Relaxed structures from a DFT study of SiH3 adsorbed on Mo(110) precovered with 6.2 Br per nm²

They can include metastable forms and reference structures, such as a clean host or a free molecule. Learned potentials proposed many of the starting structures, and made any amorphous part.

A slab (Br7H3Mo64Si), relaxed in rev-vdW-DF2 with the first 32 atoms held:
75
Lattice="10.9074 0 0 -3.6358 10.2836 0 0 0 22.5" pbc="T T F"
Mo 0 0 6
Mo 2.727 0 6
Mo 5.454 0 6
Mo 8.181 0 6
Mo -0.909 2.571 6
Mo 1.818 2.571 6
Mo 4.545 2.571 6
Mo 7.272 2.571 6
Mo -1.818 5.142 6
Mo 0.909 5.142 6
Mo 3.636 5.142 6
Mo 6.363 5.142 6
Mo -2.727 7.713 6
Mo 0 7.713 6
Mo 2.727 7.713 6
Mo 5.454 7.713 6
Mo 0.909 1.285 8.226
Mo 3.636 1.285 8.226
Mo 6.363 1.285 8.226
Mo 9.089 1.285 8.226
Mo 0 3.856 8.226
Mo 2.727 3.856 8.226
Mo 5.454 3.856 8.226
Mo 8.181 3.856 8.226
Mo -0.909 6.427 8.226
Mo 1.818 6.427 8.226
Mo 4.545 6.427 8.226
Mo 7.272 6.427 8.226
Mo -1.818 8.998 8.226
Mo 0.909 8.998 8.226
Mo 3.636 8.998 8.226
Mo 6.363 8.998 8.226
Mo 1.827 2.559 10.44
Mo 7.252 2.581 10.449
Mo -1.794 5.155 10.429
Mo 5.477 7.696 10.438
Mo 1.804 10.262 10.445
Mo 2.72 0.002 10.476
Mo 8.19 0.005 10.484
Mo 10.891 0.009 10.46
Mo 4.532 2.559 10.473
Mo 9.999 2.564 10.482
Mo 0.91 5.144 10.471
Mo 3.631 5.141 10.463
Mo 6.372 5.147 10.464
Mo -2.728 7.715 10.471
Mo -0.02 7.728 10.453
Mo 2.732 7.709 10.465
Mo 1.76 6.474 12.546
Mo -1.846 9.024 12.545
Mo 3.621 1.314 12.603
Mo 9.021 1.342 12.609
Mo 0.073 3.822 12.564
Mo 5.416 3.9 12.6
Mo 7.295 6.417 12.563
Mo 3.718 8.923 12.554
Mo 6.323 1.21 12.73
Mo 0.9 1.294 12.728
Mo 2.708 3.865 12.749
Mo 8.222 3.893 12.692
Mo -0.924 6.422 12.724
Mo 0.923 8.968 12.727
Mo 6.348 9.007 12.737
Mo 4.549 6.443 12.752
H 4.939 1.3 13.917
Si 6.796 2.938 14.478
H 5.344 3.835 14.454
Br 10.141 0.499 14.802
Br 2.456 2.07 14.833
Br -1.071 4.618 14.761
Br 2.832 5.72 14.78
Br 6.238 7.153 14.814
Br -0.78 8.269 14.782
Br 2.689 9.562 14.819
H 6.899 2.84 15.97

A slab (Br7H3Mo64Si), relaxed in rev-vdW-DF2 with the first 32 atoms held:
75
Lattice="10.9074 0 0 -3.6358 10.2836 0 0 0 22.5" pbc="T T F"
Mo 0 0 6
Mo 2.727 0 6
Mo 5.454 0 6
Mo 8.181 0 6
Mo -0.909 2.571 6
Mo 1.818 2.571 6
Mo 4.545 2.571 6
Mo 7.272 2.571 6
Mo -1.818 5.142 6
Mo 0.909 5.142 6
Mo 3.636 5.142 6
Mo 6.363 5.142 6
Mo -2.727 7.713 6
Mo 0 7.713 6
Mo 2.727 7.713 6
Mo 5.454 7.713 6
Mo 0.909 1.285 8.226
Mo 3.636 1.285 8.226
Mo 6.363 1.285 8.226
Mo 9.089 1.285 8.226
Mo 0 3.856 8.226
Mo 2.727 3.856 8.226
Mo 5.454 3.856 8.226
Mo 8.181 3.856 8.226
Mo -0.909 6.427 8.226
Mo 1.818 6.427 8.226
Mo 4.545 6.427 8.226
Mo 7.272 6.427 8.226
Mo -1.818 8.998 8.226
Mo 0.909 8.998 8.226
Mo 3.636 8.998 8.226
Mo 6.363 8.998 8.226
Mo 2.717 0.007 10.438
Mo 4.565 2.582 10.432
Mo -2.716 7.69 10.434
Mo 4.561 10.27 10.442
Mo 1.827 2.584 10.463
Mo 7.274 2.569 10.475
Mo 9.989 2.575 10.46
Mo -1.816 5.149 10.484
Mo 0.914 5.138 10.458
Mo 3.627 5.143 10.471
Mo 6.346 5.162 10.46
Mo 0.02 7.716 10.469
Mo 2.713 7.724 10.461
Mo 5.461 7.71 10.478
Mo 1.824 10.28 10.482
Mo 7.254 10.279 10.459
Mo 8.118 3.882 12.54
Mo 4.499 6.44 12.528
Mo 6.434 1.233 12.567
Mo 0.859 1.335 12.586
Mo 2.744 3.835 12.575
Mo -0.88 6.404 12.607
Mo 6.433 8.941 12.559
Mo -1.804 9.008 12.621
Mo 0.857 9.033 12.607
Mo 3.673 1.316 12.7
Mo 5.425 3.85 12.733
Mo 1.782 6.433 12.732
Mo 3.621 9.014 12.734
Mo 9.081 1.268 12.753
Mo -0.008 3.877 12.751
Mo 7.289 6.444 12.807
H 0.758 1.246 14.445
Si 2.217 0.406 14.52
H -2.08 9.205 14.48
Br 5.286 2.043 14.757
Br 9.167 3.04 14.765
Br 1.654 4.586 14.811
Br 5.521 5.69 14.784
Br 1.999 8.229 14.803
Br 5.34 9.694 14.787
Br -1.969 6.522 14.958
H 2.42 0.501 16.002

A slab (Br7H3Mo64Si), relaxed in rev-vdW-DF2 with the first 32 atoms held:
75
Lattice="10.9074 0 0 -3.6358 10.2836 0 0 0 22.5" pbc="T T F"
Mo 0 0 6
Mo 2.727 0 6
Mo 5.454 0 6
Mo 8.181 0 6
Mo -0.909 2.571 6
Mo 1.818 2.571 6
Mo 4.545 2.571 6
Mo 7.272 2.571 6
Mo -1.818 5.142 6
Mo 0.909 5.142 6
Mo 3.636 5.142 6
Mo 6.363 5.142 6
Mo -2.727 7.713 6
Mo 0 7.713 6
Mo 2.727 7.713 6
Mo 5.454 7.713 6
Mo 0.909 1.285 8.226
Mo 3.636 1.285 8.226
Mo 6.363 1.285 8.226
Mo 9.089 1.285 8.226
Mo 0 3.856 8.226
Mo 2.727 3.856 8.226
Mo 5.454 3.856 8.226
Mo 8.181 3.856 8.226
Mo -0.909 6.427 8.226
Mo 1.818 6.427 8.226
Mo 4.545 6.427 8.226
Mo 7.272 6.427 8.226
Mo -1.818 8.998 8.226
Mo 0.909 8.998 8.226
Mo 3.636 8.998 8.226
Mo 6.363 8.998 8.226
Mo 5.449 -0.001 10.418
Mo 4.533 2.577 10.418
Mo 9.077 5.149 10.44
Mo 6.388 5.154 10.434
Mo 5.447 7.725 10.444
Mo -3.621 10.265 10.441
Mo -0.922 10.273 10.423
Mo -0.909 2.571 10.474
Mo 1.817 2.572 10.482
Mo 7.274 2.559 10.463
Mo 0.931 5.136 10.52
Mo 3.637 5.149 10.494
Mo 0.008 7.709 10.46
Mo 2.724 7.695 10.481
Mo 8.17 7.716 10.475
Mo 4.549 10.266 10.479
Mo 9.161 1.254 12.543
Mo -1.839 9.031 12.533
Mo 3.688 1.266 12.583
Mo -0.081 3.897 12.595
Mo 5.484 3.854 12.56
Mo 4.576 6.372 12.624
Mo 7.176 6.474 12.569
Mo 0.957 8.984 12.642
Mo 3.561 9.058 12.601
Mo 0.91 1.31 12.7
Mo 6.372 1.296 12.709
Mo 8.197 3.857 12.73
Mo -0.89 6.391 12.717
Mo 1.789 6.435 12.687
Mo 6.355 8.983 12.793
Mo 2.744 3.744 12.883
H -0.304 10.023 13.636
H 5.598 3.855 14.403
Si 4.594 2.515 14.484
Br 8.047 2.029 14.751
Br 0.913 3.02 14.813
Br 3.233 5.632 14.776
Br 8.293 5.686 14.762
Br 0.463 7.495 14.799
Br -2.866 9.681 14.83
Br 4.704 8.78 14.909
H 4.635 2.466 15.983

A slab (Br7H3Mo64Si), relaxed in rev-vdW-DF2 with the first 32 atoms held:
75
Lattice="10.9074 0 0 -3.6358 10.2836 0 0 0 22.5" pbc="T T F"
Mo 0 0 6
Mo 2.727 0 6
Mo 5.454 0 6
Mo 8.181 0 6
Mo -0.909 2.571 6
Mo 1.818 2.571 6
Mo 4.545 2.571 6
Mo 7.272 2.571 6
Mo -1.818 5.142 6
Mo 0.909 5.142 6
Mo 3.636 5.142 6
Mo 6.363 5.142 6
Mo -2.727 7.713 6
Mo 0 7.713 6
Mo 2.727 7.713 6
Mo 5.454 7.713 6
Mo 0.909 1.285 8.226
Mo 3.636 1.285 8.226
Mo 6.363 1.285 8.226
Mo 9.089 1.285 8.226
Mo 0 3.856 8.226
Mo 2.727 3.856 8.226
Mo 5.454 3.856 8.226
Mo 8.181 3.856 8.226
Mo -0.909 6.427 8.226
Mo 1.818 6.427 8.226
Mo 4.545 6.427 8.226
Mo 7.272 6.427 8.226
Mo -1.818 8.998 8.226
Mo 0.909 8.998 8.226
Mo 3.636 8.998 8.226
Mo 6.363 8.998 8.226
Mo 5.451 0.012 10.414
Mo 4.534 2.581 10.415
Mo 9.082 5.147 10.446
Mo 6.385 5.151 10.441
Mo 0.011 7.708 10.447
Mo 5.445 7.722 10.446
Mo -3.618 10.26 10.444
Mo -0.918 10.275 10.438
Mo -0.904 2.57 10.472
Mo 1.822 2.564 10.482
Mo 7.276 2.563 10.466
Mo 0.929 5.135 10.514
Mo 3.631 5.153 10.497
Mo 2.718 7.702 10.482
Mo 8.169 7.713 10.477
Mo 4.555 10.265 10.474
Mo 9.168 1.254 12.547
Mo -1.802 9.003 12.522
Mo 3.672 1.216 12.601
Mo -0.061 3.878 12.59
Mo 5.483 3.86 12.584
Mo 4.572 6.375 12.628
Mo 7.167 6.465 12.576
Mo 0.943 8.992 12.633
Mo 3.56 9.064 12.593
Mo 0.91 1.28 12.711
Mo 6.4 1.31 12.679
Mo 8.205 3.846 12.732
Mo -0.89 6.391 12.702
Mo 1.775 6.447 12.69
Mo 2.748 3.79 12.833
Mo 6.356 8.977 12.793
H 3.746 0.878 14.37
H 5.606 3.898 14.397
Si 4.562 2.51 14.468
Br 8.049 2.022 14.756
Br 0.931 2.997 14.806
Br 3.187 5.652 14.782
Br 8.322 5.677 14.756
Br 0.412 7.625 14.797
Br -2.829 9.682 14.804
Br 4.715 8.775 14.899
H 4.605 2.467 15.959

A slab (Br7Mo64), relaxed in rev-vdW-DF2 with the first 32 atoms held:
71
Lattice="10.9074 0 0 -3.6358 10.2836 0 0 0 22.5" pbc="T T F"
Mo 0 0 6
Mo 2.727 0 6
Mo 5.454 0 6
Mo 8.181 0 6
Mo -0.909 2.571 6
Mo 1.818 2.571 6
Mo 4.545 2.571 6
Mo 7.272 2.571 6
Mo -1.818 5.142 6
Mo 0.909 5.142 6
Mo 3.636 5.142 6
Mo 6.363 5.142 6
Mo -2.727 7.713 6
Mo 0 7.713 6
Mo 2.727 7.713 6
Mo 5.454 7.713 6
Mo 0.909 1.285 8.226
Mo 3.636 1.285 8.226
Mo 6.363 1.285 8.226
Mo 9.089 1.285 8.226
Mo 0 3.856 8.226
Mo 2.727 3.856 8.226
Mo 5.454 3.856 8.226
Mo 8.181 3.856 8.226
Mo -0.909 6.427 8.226
Mo 1.818 6.427 8.226
Mo 4.545 6.427 8.226
Mo 7.272 6.427 8.226
Mo -1.818 8.998 8.226
Mo 0.909 8.998 8.226
Mo 3.636 8.998 8.226
Mo 6.363 8.998 8.226
Mo 2.713 0.01 10.409
Mo -0.004 0.015 10.471
Mo 1.803 2.57 10.47
Mo 4.549 2.561 10.451
Mo 7.275 2.57 10.482
Mo 9.985 2.581 10.47
Mo -1.816 5.14 10.482
Mo 0.925 5.132 10.452
Mo 3.634 5.14 10.475
Mo 6.348 5.152 10.451
Mo -2.715 7.712 10.45
Mo 0.01 7.706 10.48
Mo 2.715 7.722 10.453
Mo 5.456 7.716 10.475
Mo 1.827 10.277 10.48
Mo 4.559 10.272 10.452
Mo 4.502 6.459 12.547
Mo 0.819 9.062 12.54
Mo 0.982 1.235 12.56
Mo 6.427 1.258 12.57
Mo 2.752 3.821 12.562
Mo 8.123 3.897 12.571
Mo -0.861 6.376 12.571
Mo 6.405 8.988 12.563
Mo 3.627 1.324 12.66
Mo 9.084 1.29 12.743
Mo 5.45 3.847 12.739
Mo -0.004 3.86 12.742
Mo 1.813 6.423 12.738
Mo 7.279 6.435 12.738
Mo -1.857 8.993 12.66
Mo 3.64 9.005 12.737
Br 5.154 1.961 14.773
Br 9.236 3.111 14.784
Br 1.691 4.599 14.802
Br 5.623 5.666 14.768
Br -1.947 7.343 14.774
Br 1.942 8.27 14.753
Br 5.319 9.73 14.802
